Relaxed structures from a DFT study of a Si vacancy near the interface of SiO2 on Si(110)

They can include metastable forms and reference structures, such as a clean host or a free molecule. Learned potentials proposed many of the starting structures, and made any amorphous part.

A periodic cell (H6O73Si151, charge -1, net moment 1 μB), relaxed in r2SCAN:
230
Lattice="10.8886 0 0 0 11.5491 0 -0.1241 0.8352 31.0585" pbc="T T T"
Si 1.551 4.117 0.557
Si 1.535 0.345 0.653
Si 7.973 2.192 0.704
Si 2.906 6.065 0.717
Si 8.008 6.125 0.664
Si 1.483 7.924 0.714
Si 2.941 2.228 0.805
Si 2.766 9.901 0.753
Si 8.107 9.96 0.841
Si 6.668 0.246 0.894
Si 6.725 4.171 0.898
Si 6.72 8.07 0.88
Si 0.054 0.335 2.537
Si 9.535 2.232 2.546
Si 0.067 4.143 2.46
Si 9.566 6.077 2.481
Si 0.052 7.992 2.599
Si 4.115 6.066 2.735
Si 4.037 9.929 2.742
Si 9.587 9.941 2.654
Si 5.398 0.293 2.83
Si 4.094 2.241 2.822
Si 5.453 4.147 2.836
Si 5.416 8.029 2.799
Si 1.329 4.156 4.493
Si 8.221 6.075 4.483
Si 1.327 0.326 4.555
Si 8.253 2.232 4.631
Si 2.713 6.062 4.606
Si 1.367 8.004 4.586
Si 6.866 8.009 4.62
Si 8.217 9.94 4.588
Si 2.697 9.958 4.642
Si 6.868 0.321 4.654
Si 2.689 2.24 4.658
Si 6.885 4.144 4.66
Si -0.006 4.153 6.428
Si 9.523 6.081 6.45
Si -0.022 0.336 6.495
Si 4.114 2.229 6.54
Si 4.134 6.049 6.51
Si -0.02 8.007 6.488
Si 5.452 8.007 6.506
Si 9.53 9.945 6.527
Si 4.136 9.972 6.534
Si 5.554 0.357 6.61
Si 5.536 4.114 6.587
Si 9.517 2.258 6.703
Si 1.351 4.167 8.344
Si 1.351 0.298 8.399
Si 2.704 2.232 8.414
Si 2.72 6.074 8.384
Si 8.128 6.111 8.369
Si 1.355 7.995 8.395
Si 6.776 8.029 8.431
Si 2.714 9.915 8.417
Si 8.134 9.956 8.43
Si 6.894 4.115 8.54
Si 6.951 0.448 8.568
Si 8.508 2.374 9.053
Si 10.63 3.951 10.042
Si 9.514 6.028 10.249
Si 4.053 2.202 10.33
Si 5.389 4.151 10.341
Si 4.034 6.066 10.316
Si -0.022 7.957 10.314
Si 5.405 7.978 10.349
Si 4.046 9.899 10.343
Si 9.509 9.887 10.32
Si 5.402 11.813 10.331
Si 10.836 11.809 10.282
Si 8.104 2.132 11.834
Si 1.165 4.044 12.029
Si 2.622 2.187 12.195
Si 6.775 4.07 12.216
Si 2.595 5.976 12.167
Si 8.12 6.014 12.16
Si 1.312 7.951 12.247
Si 8.12 9.885 12.224
Si 1.295 11.794 12.198
Si 6.749 11.806 12.238
Si 6.772 7.956 12.262
Si 2.67 9.874 12.256
Si 9.435 2.16 13.863
Si 10.801 4.072 14.023
Si 4.018 2.167 14.093
Si 5.379 4.082 14.12
Si 4.011 6.014 14.077
Si 9.464 6.027 14.08
Si 9.466 9.869 14.149
Si 5.369 11.801 14.133
Si 10.814 11.808 14.111
Si 5.358 7.947 14.168
Si 10.827 7.948 14.168
Si 4.002 9.877 14.205
Si 8.185 2.173 15.879
Si 1.396 4.071 15.878
Si 8.032 6.021 15.947
Si 2.726 2.145 16.038
Si 6.75 4.058 16.025
Si 2.668 6.025 15.993
Si 8.023 9.877 16.019
Si 6.745 11.841 16.03
Si 1.263 7.937 16.13
Si 2.622 9.876 16.147
Si 1.275 11.833 16.06
Si 6.652 7.951 16.156
Si 9.589 2.305 17.822
Si 0.128 4.168 17.793
Si 9.456 5.914 17.769
Si 3.99 5.947 17.934
Si 9.368 9.939 17.917
Si 4.079 2.16 17.985
Si 5.428 4.08 17.989
Si 10.633 7.938 17.969
Si 5.426 11.779 17.978
Si 10.794 11.798 17.992
Si 5.233 7.913 18.13
Si 3.945 9.962 18.132
O 8.51 2.732 19.01
O 8.552 5.489 19.096
H 3.183 2.168 19.182
O 0.963 4.304 19.234
O 3.072 5.891 19.304
O 8.502 10.075 19.326
O 6.38 11.683 19.326
O 6.327 4.116 19.39
O 0.798 11.588 19.372
O 3.088 10.287 19.525
O 6.039 7.647 19.573
Si 7.923 4.101 19.654
Si 1.854 5.291 20.167
Si 0.237 7.896 20.248
Si 7.401 10.826 20.232
Si 1.713 10.644 20.323
O 0.986 6.531 20.739
O 1.022 9.239 20.721
H 9.808 7.922 20.911
Si 6.077 8.162 21.097
O 6.645 9.677 21.089
O 8.327 4.045 21.203
O 8.065 11.866 21.282
O 2.422 4.474 21.436
O 1.889 11.436 21.718
O 4.6 8.213 21.782
O 6.942 7.179 22.079
O 4.895 3.953 22.312
O 3.045 2.072 22.356
Si 3.3 3.662 22.494
Si 8.712 4.57 22.663
O 9.161 6.134 22.737
Si 7.669 0.817 22.768
O 6.567 1.991 22.751
Si 2.034 0.947 22.925
O 9.938 3.709 23.245
Si 8.084 7.239 23.248
Si 6.045 3.403 23.326
O 0.664 1.661 23.42
Si 4.434 8.325 23.388
O 8.399 8.836 23.415
O 7.329 4.373 23.508
O 8.985 1.276 23.561
O 6.995 11.143 23.552
O 3.192 9.263 23.77
Si 10.175 2.278 23.968
O 2.907 4.032 24.036
O 4.112 6.85 23.999
O 5.81 8.904 24.035
Si 7.223 9.691 24.175
O 2.647 11.754 24.234
H 0.371 9.165 24.671
O 0.777 10.033 24.659
O 5.329 3.277 24.785
O 7.852 6.816 24.82
Si 2.377 10.246 24.767
Si 3.881 3.786 25.318
Si 3.607 6.692 25.534
O 10.107 2.519 25.578
O 2.007 6.974 25.637
O 7.618 9.905 25.729
O 10.299 7.161 25.927
O 9.089 4.876 26.146
O 3.983 5.217 26.081
Si 8.821 6.471 26.078
O 3.279 2.664 26.296
O 2.892 10.021 26.293
H 6.717 12.242 26.26
O 4.378 7.828 26.374
Si 0.818 7.04 26.731
Si 9.486 3.432 26.765
Si 6.81 10.874 26.767
O 5.346 10.257 26.956
Si 4.099 9.267 27.068
O 8.138 7.044 27.424
O 8.167 2.8 27.47
O 1.422 1.299 27.607
Si 2.697 2.277 27.743
O 0.905 5.752 27.673
O 1.034 8.3 27.705
O 10.529 3.573 28
O 7.528 10.865 28.213
O 9.909 12.027 28.37
O 2.226 3.635 28.497
O 9.724 9.426 28.539
O 3.804 1.502 28.638
Si 0.839 4.459 28.617
O 3.888 8.9 28.633
O 7.44 4.969 28.749
Si 7.505 3.371 28.84
Si 7.445 6.569 28.803
Si 0.585 12.123 28.782
O 5.979 2.865 28.916
O 5.928 7.141 28.877
Si 0.399 9.18 28.888
O 1.156 10.613 28.943
Si 8.966 10.812 28.904
Si 4.843 2.078 29.738
Si 4.791 8.007 29.651
O 8.321 7.028 30.1
O 0.715 1.338 30.204
O 8.357 2.941 30.162
O 0.605 4.872 30.162
O 0.528 8.515 30.351
O 3.792 7.018 30.458
O 8.859 10.913 30.505
O 5.558 0.92 30.609
O 5.56 9.015 30.648
O 4.024 3.061 30.723
H 3.577 10.738 30.663
H 5.637 5.052 30.827

A periodic cell (H6O73Si151, charge -1, net moment 1 μB), relaxed in r2SCAN:
230
Lattice="10.8886 0 0 0 11.5491 0 -0.1241 0.8352 31.0585" pbc="T T T"
Si 1.526 4.103 0.548
Si 1.504 0.324 0.632
Si 7.937 2.166 0.648
Si 2.872 6.053 0.697
Si 7.967 6.091 0.652
Si 1.442 7.905 0.691
Si 2.73 9.877 0.726
Si 2.911 2.207 0.783
Si 8.075 9.934 0.823
Si 6.634 0.219 0.852
Si 6.68 4.14 0.864
Si 6.691 8.043 0.872
Si 0.033 4.12 2.45
Si 0.016 0.308 2.51
Si 9.502 2.207 2.463
Si 9.523 6.046 2.465
Si 0 7.965 2.568
Si 9.546 9.916 2.637
Si 4.074 6.045 2.716
Si 3.998 9.894 2.714
Si 5.355 0.259 2.784
Si 4.057 2.214 2.804
Si 5.409 4.125 2.801
Si 5.385 8 2.789
Si 1.292 0.292 4.529
Si 8.197 2.202 4.501
Si 1.286 4.13 4.495
Si 8.19 6.046 4.474
Si 6.822 0.283 4.603
Si 2.643 2.212 4.636
Si 6.84 4.122 4.62
Si 2.658 6.045 4.578
Si 1.305 7.972 4.55
Si 6.829 7.975 4.615
Si 2.642 9.91 4.603
Si 8.181 9.907 4.573
Si 10.845 4.119 6.445
Si 9.497 6.05 6.444
Si 5.447 0.292 6.518
Si 10.845 0.292 6.476
Si 4.06 2.207 6.516
Si 9.476 2.205 6.51
Si 5.45 4.118 6.521
Si 4.059 6.035 6.485
Si 5.417 7.97 6.506
Si 10.851 7.972 6.483
Si 4.064 9.914 6.494
Si 9.507 9.905 6.508
Si 1.318 0.286 8.406
Si 6.826 0.332 8.437
Si 2.684 2.208 8.421
Si 1.288 4.11 8.401
Si 6.813 4.095 8.438
Si 2.682 6.029 8.399
Si 8.124 6.053 8.372
Si 1.344 7.971 8.397
Si 6.77 7.98 8.427
Si 2.695 9.904 8.418
Si 8.124 9.91 8.414
Si 8.249 2.224 8.551
Si 4.057 2.197 10.329
Si 10.725 4.011 10.273
Si 5.419 4.126 10.33
Si 4.051 6.045 10.315
Si 9.507 6.021 10.277
Si -0.026 7.957 10.317
Si 4.059 9.904 10.342
Si 9.509 9.895 10.314
Si 5.425 11.823 10.326
Si 10.834 11.815 10.316
Si 5.409 7.972 10.35
Si 8.264 2.198 11.977
Si 2.663 2.198 12.223
Si 1.279 4.111 12.153
Si 6.834 4.08 12.205
Si 2.674 6.028 12.217
Si 8.137 6.047 12.191
Si 1.334 7.97 12.25
Si 8.146 9.901 12.228
Si 1.317 11.811 12.218
Si 6.839 11.863 12.203
Si 6.785 7.982 12.27
Si 2.695 9.894 12.265
Si 9.5 2.19 14
Si 4.072 2.179 14.106
Si -0.032 4.108 14.103
Si 5.433 4.096 14.117
Si 4.087 6.05 14.108
Si 9.499 6.051 14.108
Si -0.03 11.822 14.148
Si 5.439 11.828 14.113
Si -0.026 7.971 14.181
Si 5.412 7.983 14.198
Si 4.051 9.908 14.207
Si 9.498 9.891 14.158
Si 1.456 4.099 15.934
Si 8.22 2.196 15.97
Si 6.789 4.085 16.036
Si 8.073 6.047 15.977
Si 2.72 6.054 16.009
Si 8.076 9.903 16.042
Si 6.786 11.857 16.038
Si 2.775 2.161 16.051
Si 1.309 7.963 16.138
Si 1.323 11.848 16.088
Si 6.704 7.983 16.181
Si 2.675 9.9 16.158
Si 0.174 4.187 17.835
Si 9.502 5.934 17.795
Si 9.63 2.326 17.889
Si 9.418 9.96 17.942
Si 4.123 2.179 17.998
Si 5.462 4.105 17.994
Si 4.029 5.975 17.95
Si 10.684 7.959 17.987
Si -0.048 11.821 18.022
Si 5.462 11.795 17.984
Si 5.278 7.935 18.144
Si 3.988 9.977 18.148
O 8.583 2.756 19.101
O 8.603 5.513 19.128
H 3.223 2.188 19.192
O 0.99 4.328 19.285
O 3.098 5.924 19.312
O 8.543 10.085 19.348
O 6.429 11.7 19.323
O 6.371 4.138 19.385
O 0.849 11.613 19.397
O 3.128 10.295 19.54
O 6.08 7.661 19.586
Si 7.959 4.134 19.69
Si 1.895 5.322 20.194
Si 7.434 10.839 20.243
Si 0.279 7.92 20.271
Si 1.76 10.662 20.343
O 1.057 9.265 20.747
O 1.032 6.561 20.774
H 9.846 7.94 20.928
Si 6.103 8.179 21.109
O 6.665 9.697 21.098
O 8.298 4.103 21.251
O 8.088 11.881 21.297
O 2.481 4.505 21.452
O 1.945 11.456 21.733
O 4.622 8.223 21.786
O 6.968 7.197 22.09
O 4.941 3.977 22.349
O 3.089 2.096 22.372
Si 3.345 3.686 22.513
Si 8.729 4.592 22.707
Si 7.697 0.829 22.783
O 6.598 2.006 22.78
O 9.183 6.155 22.785
Si 2.075 0.971 22.938
O 9.968 3.72 23.242
Si 8.096 7.262 23.269
O 0.702 1.682 23.426
Si 6.077 3.412 23.369
Si 4.444 8.335 23.391
O 8.414 8.856 23.438
O 9.022 1.28 23.564
O 7.365 4.373 23.58
O 7.016 11.16 23.569
O 3.2 9.274 23.769
Si 10.207 2.29 23.967
O 2.929 4.054 24.048
O 4.12 6.86 24
O 5.817 8.921 24.038
Si 7.23 9.706 24.191
O 2.677 11.771 24.248
H 0.368 9.197 24.628
O 0.781 10.063 24.625
O 5.339 3.275 24.817
O 7.832 6.84 24.835
Si 2.381 10.261 24.759
Si 3.89 3.795 25.337
Si 3.607 6.696 25.533
O 10.124 2.534 25.576
O 2.003 6.964 25.63
O 7.607 9.915 25.75
O 10.29 7.163 25.919
O 9.079 4.884 26.133
O 3.995 5.229 26.095
Si 8.811 6.478 26.079
O 3.259 2.676 26.299
O 2.865 10.021 26.292
H 6.705 12.253 26.279
O 4.369 7.841 26.37
Si 0.81 7.032 26.719
Si 9.468 3.438 26.75
Si 6.786 10.881 26.779
O 5.316 10.275 26.95
Si 4.077 9.275 27.066
O 8.133 2.8 27.42
O 8.132 7.043 27.429
O 1.378 1.299 27.584
Si 2.656 2.271 27.732
O 0.887 5.743 27.661
O 1.024 8.293 27.692
O 10.486 3.578 28.006
O 7.49 10.855 28.233
O 9.871 12.018 28.359
O 2.187 3.623 28.499
O 9.699 9.417 28.509
O 3.752 1.478 28.624
Si 0.805 4.456 28.614
O 3.864 8.903 28.629
O 7.381 4.956 28.709
Si 7.454 3.358 28.787
Si 7.414 6.555 28.79
Si 0.549 12.116 28.762
O 5.93 2.843 28.862
O 5.903 7.142 28.864
Si 0.373 9.173 28.866
O 1.125 10.608 28.923
Si 8.94 10.796 28.897
Si 4.761 7.998 29.641
Si 4.808 2.055 29.706
O 8.305 2.918 30.105
O 8.291 6.99 30.093
O 0.682 1.328 30.186
O 0.571 4.872 30.157
O 0.491 8.503 30.326
O 3.759 7.005 30.438
O 8.852 10.878 30.501
O 5.534 0.893 30.561
O 5.524 9 30.649
H 3.541 10.712 30.637
O 4.001 3.034 30.708
H 5.599 5.033 30.788

A periodic cell (H6O73Si151), relaxed in r2SCAN:
230
Lattice="10.8886 0 0 0 11.5491 0 -0.1241 0.8352 31.0585" pbc="T T T"
Si 1.506 0.266 0.621
Si 7.929 2.102 0.643
Si 1.52 4.045 0.553
Si 2.863 5.992 0.704
Si 7.959 6.027 0.653
Si 1.437 7.846 0.675
Si 2.725 9.814 0.714
Si 6.627 0.152 0.837
Si 2.908 2.149 0.787
Si 8.076 9.869 0.816
Si 6.677 4.076 0.872
Si 6.688 7.979 0.87
Si 0.008 0.227 2.488
Si 9.5 2.131 2.455
Si 0.027 4.047 2.467
Si 9.513 5.972 2.473
Si 0.001 7.882 2.566
Si 9.537 9.832 2.64
Si 4.069 5.968 2.726
Si 3.998 9.812 2.697
Si 5.342 0.183 2.766
Si 4.058 2.148 2.806
Si 5.41 4.055 2.812
Si 5.382 7.921 2.788
Si 1.313 0.202 4.479
Si 8.175 2.114 4.472
Si 1.278 4.045 4.522
Si 8.184 5.97 4.488
Si 6.802 0.198 4.584
Si 2.644 2.135 4.636
Si 6.838 4.043 4.637
Si 2.672 5.939 4.605
Si 1.313 7.874 4.551
Si 6.798 7.882 4.632
Si 2.642 9.814 4.581
Si 8.159 9.816 4.572
Si -0.018 0.19 6.404
Si 9.499 2.091 6.441
Si 5.412 0.207 6.486
Si 4.044 2.141 6.532
Si 10.824 4.034 6.482
Si 9.492 5.974 6.459
Si 5.37 7.859 6.527
Si 10.855 7.893 6.48
Si 4.04 9.827 6.484
Si 9.502 9.822 6.489
Si 5.511 3.991 6.586
Si 4.04 5.893 6.552
Si 1.306 0.227 8.35
Si 2.655 2.159 8.439
Si 8.134 5.957 8.399
Si 1.346 7.914 8.398
Si 6.74 7.868 8.428
Si 8.098 9.78 8.381
Si 2.693 9.854 8.417
Si 6.79 11.738 8.389
Si 8.368 1.922 8.51
Si 6.934 3.93 8.518
Si 1.146 3.982 8.525
Si 2.608 5.917 8.463
Si 10.61 0.389 10.078
Si 5.451 0.295 10.316
Si 4.052 2.2 10.333
Si 5.449 4.107 10.339
Si 4.053 6.027 10.322
Si 9.476 6.063 10.332
Si -0.01 7.966 10.314
Si 4.06 9.926 10.339
Si 9.49 9.883 10.265
Si 5.391 7.972 10.354
Si 10.564 3.977 10.548
Si 8.447 2.502 12.013
Si 1.168 0.388 12.08
Si 6.975 0.481 12.112
Si 2.637 2.239 12.214
Si 6.829 4.215 12.239
Si 2.687 6.088 12.23
Si 8.116 6.183 12.236
Si 1.339 8.032 12.245
Si 2.621 10.008 12.2
Si 8.167 9.995 12.201
Si 1.295 4.18 12.254
Si 6.76 8.102 12.275
Si 5.51 0.401 14.047
Si 4.067 2.241 14.092
Si 9.549 2.301 14.08
Si 5.421 4.169 14.139
Si 4.094 6.135 14.118
Si 9.502 6.141 14.141
Si 9.5 9.969 14.147
Si 4.037 10.051 14.136
Si -0.029 11.9 14.117
Si 0 4.213 14.204
Si -0.014 8.053 14.184
Si 5.38 8.096 14.183
Si 8.203 2.273 15.995
Si 1.503 4.183 15.998
Si 2.745 6.145 16.026
Si 8.054 6.135 15.991
Si 8.08 9.976 16.034
Si 6.784 11.927 16.024
Si 2.795 2.224 16.058
Si 6.782 4.164 16.053
Si 1.335 8.054 16.13
Si 2.702 10.001 16.134
Si 1.325 11.925 16.069
Si 6.679 8.076 16.172
Si 9.504 6.005 17.798
Si 9.635 2.393 17.897
Si 0.182 4.254 17.866
Si 9.426 10.016 17.937
Si 4.137 2.24 18.01
Si 5.466 4.175 18.015
Si 4.035 6.044 17.973
Si 10.706 8.025 17.98
Si -0.051 11.885 18.012
Si 5.471 11.854 17.987
Si 3.993 10.041 18.148
Si 5.281 8.002 18.159
O 8.585 2.823 19.1
O 8.619 5.579 19.136
H 3.221 2.244 19.191
O 0.959 4.394 19.331
O 3.085 5.968 19.314
O 8.556 10.12 19.342
O 6.463 11.748 19.3
O 6.383 4.211 19.395
O 0.855 11.676 19.378
O 3.111 10.338 19.528
O 6.102 7.718 19.582
Si 7.972 4.201 19.704
Si 1.895 5.378 20.224
Si 7.449 10.88 20.239
Si 0.277 7.971 20.274
Si 1.749 10.719 20.336
O 1.049 6.633 20.794
O 1.024 9.334 20.751
H 9.833 7.974 20.909
Si 6.124 8.22 21.115
O 6.667 9.745 21.09
O 8.319 4.157 21.257
O 8.108 11.913 21.293
O 2.494 4.554 21.468
O 1.931 11.497 21.733
O 4.643 8.244 21.787
O 7.003 7.242 22.082
O 3.098 2.127 22.364
O 4.953 4.003 22.351
Si 3.357 3.718 22.522
Si 8.742 4.624 22.724
Si 7.712 0.851 22.785
O 6.622 2.034 22.769
O 9.201 6.185 22.805
Si 2.093 1.005 22.946
O 9.975 3.738 23.25
Si 8.112 7.293 23.285
O 0.717 1.705 23.438
Si 6.09 3.432 23.371
Si 4.459 8.349 23.395
O 8.432 8.889 23.456
O 9.046 1.288 23.559
O 7.373 4.399 23.583
O 7.03 11.183 23.568
O 3.218 9.299 23.76
Si 10.217 2.309 23.973
O 4.131 6.872 23.995
O 5.832 8.94 24.039
H 0.384 9.642 23.969
O 2.942 4.066 24.058
Si 7.238 9.733 24.206
O 2.691 11.778 24.239
O 5.351 3.268 24.814
O 7.824 6.858 24.84
O 0.822 9.928 24.773
Si 2.405 10.267 24.774
Si 3.908 3.796 25.344
Si 3.611 6.689 25.527
O 10.131 2.536 25.58
O 2.006 6.915 25.618
O 7.6 9.944 25.765
O 10.278 7.114 25.933
O 9.026 4.859 26.126
O 4.031 5.23 26.094
Si 8.795 6.461 26.084
O 3.269 2.676 26.302
O 2.893 10.056 26.306
H 6.655 12.253 26.328
O 4.355 7.845 26.364
Si 0.811 7.022 26.699
Si 9.457 3.43 26.752
Si 6.776 10.88 26.816
O 5.328 10.238 27.025
Si 4.069 9.262 27.089
O 8.137 2.761 27.425
O 8.11 7.014 27.437
O 1.377 1.284 27.572
Si 2.654 2.26 27.726
O 0.9 5.754 27.684
O 1.043 8.29 27.662
O 10.476 3.589 28.002
O 7.5 10.851 28.26
O 9.881 11.995 28.37
O 2.18 3.606 28.5
O 9.708 9.39 28.507
O 3.742 1.453 28.618
Si 0.805 4.454 28.611
O 3.839 8.851 28.644
O 7.38 4.912 28.725
Si 7.456 3.313 28.789
Si 7.403 6.511 28.793
Si 0.387 9.146 28.845
Si 0.561 12.09 28.752
O 5.933 2.799 28.873
O 5.889 7.089 28.876
O 1.136 10.583 28.924
Si 8.955 10.768 28.904
Si 4.744 7.944 29.646
Si 4.804 2.008 29.702
O 8.306 2.866 30.109
O 8.283 6.942 30.1
O 0.702 1.301 30.178
O 0.567 4.834 30.168
O 0.505 8.457 30.303
O 3.754 6.944 30.453
O 8.874 10.831 30.514
O 5.525 0.835 30.551
H 3.541 10.649 30.629
O 4.002 2.977 30.721
O 5.507 8.941 30.662
H 5.579 4.969 30.811

A periodic cell (H6O73Si151), relaxed in r2SCAN:
230
Lattice="10.8886 0 0 0 11.5491 0 -0.1241 0.8352 31.0585" pbc="T T T"
Si 1.526 4.153 0.532
Si 1.504 0.373 0.636
Si 7.977 6.152 0.649
Si 7.942 2.22 0.652
Si 2.876 6.103 0.691
Si 1.448 7.956 0.695
Si 2.731 9.93 0.736
Si 2.911 2.257 0.781
Si 8.08 9.99 0.822
Si 6.642 0.274 0.87
Si 6.691 4.199 0.86
Si 6.698 8.102 0.868
Si 0.035 4.191 2.428
Si 0.022 0.37 2.53
Si 9.513 2.272 2.465
Si 9.527 6.123 2.469
Si 0.016 8.037 2.583
Si 9.55 9.98 2.643
Si 4.087 6.118 2.704
Si 4.001 9.964 2.727
Si 5.361 0.323 2.801
Si 4.062 2.274 2.802
Si 5.408 4.19 2.787
Si 5.391 8.074 2.786
Si 1.32 4.214 4.441
Si 8.184 2.28 4.483
Si 8.174 6.13 4.47
Si 1.296 0.367 4.555
Si 6.827 0.354 4.622
Si 2.654 2.281 4.636
Si 6.832 4.199 4.608
Si 2.678 6.129 4.562
Si 1.33 8.059 4.564
Si 6.809 8.066 4.629
Si 2.666 10.008 4.634
Si 8.187 9.979 4.584
Si 9.524 2.312 6.443
Si -0.01 4.22 6.363
Si 9.5 6.135 6.422
Si 10.843 0.367 6.511
Si 4.053 2.269 6.533
Si 5.439 4.186 6.504
Si 4.066 6.118 6.475
Si -0.026 8.048 6.486
Si 5.383 8.082 6.523
Si 9.509 9.978 6.522
Si 5.515 0.414 6.584
Si 4.049 10.058 6.569
Si 1.309 4.179 8.311
Si 8.099 6.181 8.333
Si 2.657 2.246 8.435
Si 6.807 4.221 8.413
Si 2.699 6.088 8.389
Si 1.351 8.031 8.404
Si 6.741 8.091 8.427
Si 8.141 9.994 8.441
Si 1.165 0.411 8.547
Si 6.958 0.488 8.525
Si 8.421 2.507 8.529
Si 2.619 10.017 8.486
Si 10.566 3.979 10.001
Si 9.476 6.062 10.224
Si 5.452 0.293 10.341
Si 4.051 2.196 10.331
Si 5.448 4.103 10.325
Si 4.055 6.026 10.311
Si -0.012 7.965 10.319
Si 5.388 7.972 10.353
Si 4.056 9.927 10.351
Si 9.488 9.881 10.364
Si 10.584 0.403 10.548
Si 8.412 1.89 12.027
Si 1.139 3.985 12.032
Si 6.957 3.914 12.123
Si 2.629 2.15 12.207
Si 2.599 5.92 12.152
Si 8.148 5.952 12.163
Si 1.333 7.914 12.249
Si 6.816 11.723 12.25
Si 6.755 7.869 12.272
Si 8.122 9.769 12.264
Si 2.679 9.852 12.266
Si 1.284 11.764 12.274
Si 5.493 3.976 14.05
Si 4.066 5.914 14.04
Si 4.057 2.116 14.088
Si 9.525 2.079 14.087
Si -0.052 4.028 14.067
Si 9.492 5.979 14.092
Si 5.407 11.75 14.138
Si -0.023 7.895 14.184
Si 5.363 7.877 14.176
Si 4.026 9.828 14.211
Si 9.491 9.808 14.185
Si -0.009 11.724 14.232
Si 1.446 4.018 15.902
Si 2.779 2.093 16.05
Si 8.192 2.114 16.008
Si 6.777 4.012 16.02
Si 2.737 5.953 15.981
Si 8.062 5.974 15.958
Si 8.047 9.815 16.049
Si 1.321 7.872 16.133
Si 1.351 11.761 16.141
Si 6.762 11.775 16.052
Si 6.668 7.894 16.167
Si 2.684 9.808 16.18
Si 0.162 4.118 17.809
Si 9.499 5.872 17.776
Si 9.627 2.256 17.907
Si 4.024 5.905 17.944
Si 9.408 9.889 17.942
Si 4.117 2.114 18
Si 5.455 4.038 17.99
Si 10.689 7.89 17.981
Si -0.052 11.749 18.044
Si 5.452 11.725 18.004
Si 5.271 7.862 18.158
Si 3.984 9.902 18.176
O 8.598 2.699 19.125
O 8.594 5.455 19.1
H 3.205 2.128 19.184
O 0.991 4.257 19.247
O 3.07 5.874 19.285
O 6.442 11.652 19.32
O 6.377 4.067 19.366
O 8.551 10.032 19.354
O 0.813 11.53 19.43
O 3.106 10.234 19.548
O 6.082 7.595 19.59
Si 7.962 4.082 19.691
Si 1.881 5.253 20.175
Si 7.444 10.793 20.25
Si 0.268 7.851 20.274
Si 1.744 10.592 20.372
O 1.003 6.478 20.759
O 1.056 9.184 20.765
H 9.824 7.878 20.907
Si 6.103 8.131 21.111
O 6.664 9.648 21.086
O 8.295 4.089 21.249
O 8.094 11.84 21.297
O 2.48 4.44 21.424
O 1.931 11.4 21.75
O 4.622 8.185 21.781
O 6.971 7.157 22.093
O 4.938 3.936 22.332
O 3.084 2.049 22.362
Si 3.344 3.638 22.501
Si 8.727 4.57 22.709
Si 7.699 0.8 22.783
O 6.609 1.986 22.77
O 9.188 6.13 22.791
Si 2.066 0.935 22.942
O 9.961 3.688 23.236
Si 8.1 7.238 23.271
O 0.696 1.656 23.424
Si 6.077 3.388 23.362
Si 4.445 8.313 23.388
O 8.414 8.835 23.426
O 9.021 1.246 23.572
O 7.36 4.356 23.575
O 7.004 11.133 23.556
O 3.208 9.262 23.757
Si 10.201 2.264 23.97
O 2.927 4.022 24.031
O 4.115 6.844 24.005
O 5.823 8.891 24.031
Si 7.231 9.682 24.185
O 2.67 11.749 24.256
H 0.369 9.162 24.607
O 0.781 10.028 24.618
O 5.337 3.259 24.808
O 7.835 6.829 24.838
Si 2.379 10.234 24.755
Si 3.887 3.782 25.325
Si 3.609 6.691 25.54
O 10.115 2.524 25.577
O 2.01 6.986 25.642
O 7.614 9.904 25.741
O 10.296 7.183 25.913
O 9.1 4.893 26.137
O 3.981 5.214 26.086
Si 8.823 6.486 26.08
H 6.716 12.251 26.245
O 3.263 2.667 26.298
O 2.865 9.996 26.287
O 4.384 7.826 26.381
Si 0.811 7.054 26.722
Si 9.477 3.442 26.751
Si 6.793 10.884 26.758
O 5.322 10.277 26.926
Si 4.089 9.271 27.055
O 8.137 2.823 27.432
O 8.148 7.06 27.429
O 1.388 1.313 27.599
Si 2.665 2.286 27.737
O 0.882 5.757 27.653
O 1.014 8.306 27.712
O 10.499 3.579 28.004
O 7.489 10.878 28.218
O 9.873 12.046 28.357
O 2.198 3.644 28.497
O 9.691 9.444 28.523
O 3.762 1.508 28.642
Si 0.812 4.471 28.603
O 3.877 8.927 28.625
O 7.402 4.989 28.733
Si 7.467 3.39 28.796
Si 7.434 6.589 28.794
Si 0.547 12.14 28.771
O 5.941 2.882 28.882
O 5.925 7.178 28.878
Si 0.365 9.197 28.876
O 1.12 10.631 28.942
Si 8.934 10.829 28.891
Si 4.775 8.035 29.641
Si 4.813 2.099 29.718
O 8.318 2.953 30.119
O 0.578 4.9 30.146
O 8.31 7.038 30.097
O 0.671 1.357 30.198
O 0.48 8.541 30.347
O 3.773 7.045 30.443
O 8.843 10.932 30.496
O 5.533 0.944 30.591
O 4.006 3.085 30.716
O 5.525 9.047 30.652
H 3.556 10.767 30.659
H 5.61 5.09 30.785
